Relaxed surfaces of BaZr2Si2O (Pmmn)

Miller indices refer to the conventional cell with roughly a = 3.8 Å, b = 3.8 Å, c = 15.4 Å. A slab's termination, or an adsorbate's site, needn't be the most stable one. Unless it was free, the lattice is the bulk crystal's, which may come from another functional.

A (001) slab (2 Ba, 2 O, 4 Si and 4 Zr atoms), relaxed in r2SCAN with the first 4 atoms held:
12
Lattice="3.7948 0 0 0 3.8179 0 0 0 28.6435" pbc="T T F"
Si 2.846 2.863 12.632
Zr 0.949 0.954 13.266
Zr 2.846 2.863 15.377
Si 0.949 0.954 16.012
Ba 0.949 2.863 7.782
O 2.846 0.954 8.319
Zr 2.846 0.954 10.385
Si 0.949 2.863 11.03
Si 2.846 0.954 17.613
Zr 0.949 2.863 18.258
O 0.949 2.863 20.324
Ba 2.846 0.954 20.862
